Relaxed crystal structures

Ca3Pd3In (Cmcm), relaxed in r2SCAN:
{"group": "Cmcm", "cell": {"a": 4.376, "b": 10.672, "c": 13.948}, "sites": [["Ca", "4c", 0, 0.0178, 0.25], ["Ca", "8f", 0, 0.296, 0.106], ["Pd", "4c", 0, 0.7301, 0.25], ["Pd", "8f", 0, 0.4145, 0.5921], ["In", "4a", 0, 0, 0]]}

Li8BaPd4 (I4/mmm), relaxed in r2SCAN:
{"group": "I4/mmm", "cell": {"a": 9.078, "c": 5.473}, "sites": [["Li", "8i", 0.3469, 0, 0], ["Li", "8j", 0.2625, 0.5, 0], ["Ba", "2a", 0, 0, 0], ["Pd", "8f", 0.25, 0.25, 0.25]]}

BaPd2GeAs (I4/mmm), relaxed in r2SCAN:
{"group": "I4/mmm", "cell": {"a": 4.447, "c": 21.308}, "sites": [["Ba", "4e", 0, 0, 0.1221], ["Pd", "4c", 0, 0.5, 0], ["Pd", "4e", 0, 0, 0.3087], ["Ge", "4d", 0, 0.5, 0.25], ["As", "4e", 0, 0, 0.4342]]}

BaPd2GeAs (I4mm), relaxed in r2SCAN:
{"group": "I4mm", "cell": {"a": 4.487, "c": 10.69}, "sites": [["Ba", "2a", 0, 0, 0], ["Pd", "4b", 0, 0.5, 0.2491], ["Ge", "2a", 0, 0, 0.3589], ["As", "2a", 0, 0, 0.6305]]}

Hf2Pd3Cu (P4mm), relaxed in r2SCAN:
{"group": "P4mm", "cell": {"a": 3.399, "c": 8.51}, "sites": [["Hf", "1a", 0, 0, 0], ["Hf", "1b", 0.5, 0.5, 0.499], ["Pd", "1a", 0, 0, 0.3231], ["Pd", "1a", 0, 0, 0.6598], ["Pd", "1b", 0.5, 0.5, 0.8483], ["Cu", "1b", 0.5, 0.5, 0.1686]]}
